Relaxed structures: YB2C

Films of YB2C with (100) faces were cut to different thicknesses. Each has the bulk's composition, and bare surfaces. The in-plane lattice was held at the bulk's, and all atoms relaxed.

YB2C (Pbam), relaxed in r2SCAN+D3(BJ):
{"group": "Pbam", "cell": {"a": 6.706, "b": 6.823, "c": 3.721}, "sites": [["B", "4h", 0.097, 0.9058, 0.5], ["B", "4h", 0.152, 0.4674, 0.5], ["C", "4h", 0.0419, 0.6775, 0.5], ["Y", "4g", 0.1875, 0.193, 0]]}

The (100) surface of YB2C (Pbam), 6.7 Å film, relaxed in r2SCAN:
16
Lattice="6.8395 0 0 0 3.7413 0 0 0 18.8549" pbc="T T F"
Y 1.112 0 6.532
B 3.284 1.871 6.959
B 6.235 1.871 7.196
C 4.719 1.871 7.433
C 2.175 1.871 8.049
B 0.639 1.871 8.433
B 3.663 1.871 8.693
Y 5.532 0 8.952
Y 2.112 0 9.903
B 0.243 1.871 10.162
B 4.059 1.871 10.422
C 5.595 1.871 10.806
C 1.299 1.871 11.422
B 2.815 1.871 11.659
B 6.704 1.871 11.896
Y 4.532 0 12.322

The (100) surface of YB2C (Pbam), 6.7 Å film, relaxed in PBEsol:
16
Lattice="6.8168 0 0 0 3.6829 0 0 0 18.8549" pbc="T T F"
Y 1.119 0 6.564
B 3.269 1.841 6.96
B 6.217 1.841 7.216
C 4.706 1.841 7.426
C 2.162 1.841 8.054
B 0.634 1.841 8.444
B 3.649 1.841 8.691
Y 5.511 0 8.964
Y 2.103 0 9.891
B 0.241 1.841 10.164
B 4.042 1.841 10.411
C 5.571 1.841 10.801
C 1.297 1.841 11.429
B 2.808 1.841 11.639
B 6.677 1.841 11.895
Y 4.528 0 12.291

The (100) surface of YB2C (Pbam), 6.7 Å film, relaxed in r2SCAN+D3(BJ):
16
Lattice="6.8229 0 0 0 3.7211 0 0 0 18.8549" pbc="T T F"
Y 1.112 0 6.532
B 3.275 1.861 6.957
B 6.22 1.861 7.197
C 4.708 1.861 7.432
C 2.169 1.861 8.05
B 0.636 1.861 8.434
B 3.654 1.861 8.692
Y 5.518 0 8.956
Y 2.107 0 9.899
B 0.243 1.861 10.163
B 4.048 1.861 10.421
C 5.58 1.861 10.805
C 1.296 1.861 11.423
B 2.809 1.861 11.658
B 6.686 1.861 11.898
Y 4.523 0 12.323

The (100) surface of YB2C (Pbam), 10.0 Å film, relaxed in r2SCAN:
24
Lattice="6.8395 0 0 0 3.7413 0 0 0 22.2016" pbc="T T F"
Y 1.076 0 6.518
B 3.284 1.871 6.994
B 6.221 1.871 7.185
C 4.714 1.871 7.458
C 2.163 1.871 8.042
B 0.632 1.871 8.421
B 3.653 1.871 8.735
Y 5.521 0 8.966
Y 2.103 0 9.867
B 0.224 1.871 10.114
B 4.062 1.871 10.449
C 5.617 1.871 10.807
C 1.222 1.871 11.395
B 2.777 1.871 11.753
B 6.616 1.871 12.087
Y 4.736 0 12.335
Y 1.319 0 13.235
B 3.187 1.871 13.466
B 6.208 1.871 13.781
C 4.677 1.871 14.16
C 2.126 1.871 14.743
B 0.618 1.871 15.017
B 3.555 1.871 15.208
Y 5.764 0 15.684

The (100) surface of YB2C (Pbam), 10.0 Å film, relaxed in PBEsol:
24
Lattice="6.8168 0 0 0 3.6829 0 0 0 22.2016" pbc="T T F"
Y 1.094 0 6.561
B 3.272 1.841 7.003
B 6.207 1.841 7.211
C 4.703 1.841 7.463
C 2.153 1.841 8.056
B 0.631 1.841 8.436
B 3.641 1.841 8.739
Y 5.504 0 8.988
Y 2.099 0 9.875
B 0.224 1.841 10.125
B 4.045 1.841 10.45
C 5.593 1.841 10.803
C 1.224 1.841 11.398
B 2.772 1.841 11.751
B 6.593 1.841 12.077
Y 4.718 0 12.327
Y 1.313 0 13.214
B 3.176 1.841 13.462
B 6.186 1.841 13.766
C 4.664 1.841 14.146
C 2.114 1.841 14.738
B 0.61 1.841 14.99
B 3.545 1.841 15.199
Y 5.722 0 15.64

The (100) surface of YB2C (Pbam), 10.0 Å film, relaxed in r2SCAN+D3(BJ):
24
Lattice="6.8229 0 0 0 3.7211 0 0 0 22.2016" pbc="T T F"
Y 1.078 0 6.523
B 3.276 1.861 6.996
B 6.208 1.861 7.19
C 4.704 1.861 7.461
C 2.157 1.861 8.048
B 0.629 1.861 8.426
B 3.644 1.861 8.737
Y 5.508 0 8.973
Y 2.099 0 9.87
B 0.223 1.861 10.117
B 4.051 1.861 10.449
C 5.602 1.861 10.807
C 1.22 1.861 11.394
B 2.772 1.861 11.752
B 6.6 1.861 12.085
Y 4.724 0 12.332
Y 1.315 0 13.228
B 3.179 1.861 13.464
B 6.193 1.861 13.775
C 4.665 1.861 14.154
C 2.119 1.861 14.741
B 0.615 1.861 15.012
B 3.547 1.861 15.205
Y 5.745 0 15.679

The (100) surface of YB2C (Pbam), 13.4 Å film, relaxed in r2SCAN:
32
Lattice="6.8395 0 0 0 3.7413 0 0 0 25.5482" pbc="T T F"
Y 1.081 0 6.513
B 3.291 1.871 6.992
B 6.229 1.871 7.177
C 4.723 1.871 7.445
C 2.169 1.871 8.038
B 0.634 1.871 8.419
B 3.663 1.871 8.725
Y 5.528 0 8.964
Y 2.102 0 9.852
B 0.229 1.871 10.114
B 4.071 1.871 10.438
C 5.626 1.871 10.817
C 1.221 1.871 11.389
B 2.782 1.871 11.738
B 6.626 1.871 12.125
Y 4.741 0 12.339
Y 1.321 0 13.21
B 3.206 1.871 13.423
B 6.202 1.871 13.81
C 4.641 1.871 14.159
C 2.206 1.871 14.731
B 0.651 1.871 15.11
B 3.649 1.871 15.434
Y 5.522 0 15.696
Y 2.108 0 16.584
B 0.243 1.871 16.823
B 4.053 1.871 17.129
C 5.589 1.871 17.511
C 1.303 1.871 18.103
B 2.81 1.871 18.371
B 6.711 1.871 18.557
Y 4.5 0 19.035

The (100) surface of YB2C (Pbam), 13.4 Å film, relaxed in PBEsol:
32
Lattice="6.8168 0 0 0 3.6829 0 0 0 25.5482" pbc="T T F"
Y 1.098 0 6.565
B 3.276 1.841 7.009
B 6.212 1.841 7.212
C 4.709 1.841 7.459
C 2.157 1.841 8.061
B 0.631 1.841 8.442
B 3.649 1.841 8.739
Y 5.51 0 8.993
Y 2.095 0 9.87
B 0.227 1.841 10.131
B 4.053 1.841 10.448
C 5.6 1.841 10.825
C 1.221 1.841 11.401
B 2.774 1.841 11.741
B 6.602 1.841 12.125
Y 4.721 0 12.341
Y 1.312 0 13.207
B 3.194 1.841 13.423
B 6.182 1.841 13.807
C 4.63 1.841 14.147
C 2.192 1.841 14.723
B 0.644 1.841 15.1
B 3.635 1.841 15.417
Y 5.503 0 15.679
Y 2.101 0 16.556
B 0.24 1.841 16.809
B 4.039 1.841 17.106
C 5.565 1.841 17.487
C 1.301 1.841 18.089
B 2.804 1.841 18.336
B 6.684 1.841 18.539
Y 4.506 0 18.983

The (100) surface of YB2C (Pbam), 13.4 Å film, relaxed in r2SCAN+D3(BJ):
32
Lattice="6.8229 0 0 0 3.7211 0 0 0 25.5482" pbc="T T F"
Y 1.083 0 6.523
B 3.282 1.861 6.998
B 6.215 1.861 7.187
C 4.712 1.861 7.452
C 2.163 1.861 8.048
B 0.631 1.861 8.429
B 3.654 1.861 8.732
Y 5.514 0 8.976
Y 2.098 0 9.86
B 0.228 1.861 10.12
B 4.06 1.861 10.443
C 5.611 1.861 10.822
C 1.219 1.861 11.393
B 2.776 1.861 11.74
B 6.61 1.861 12.126
Y 4.728 0 12.34
Y 1.317 0 13.208
B 3.198 1.861 13.422
B 6.188 1.861 13.808
C 4.63 1.861 14.155
C 2.199 1.861 14.727
B 0.648 1.861 15.105
B 3.639 1.861 15.428
Y 5.509 0 15.688
Y 2.103 0 16.572
B 0.242 1.861 16.816
B 4.043 1.861 17.119
C 5.575 1.861 17.5
C 1.3 1.861 18.096
B 2.804 1.861 18.361
B 6.694 1.861 18.55
Y 4.494 0 19.025
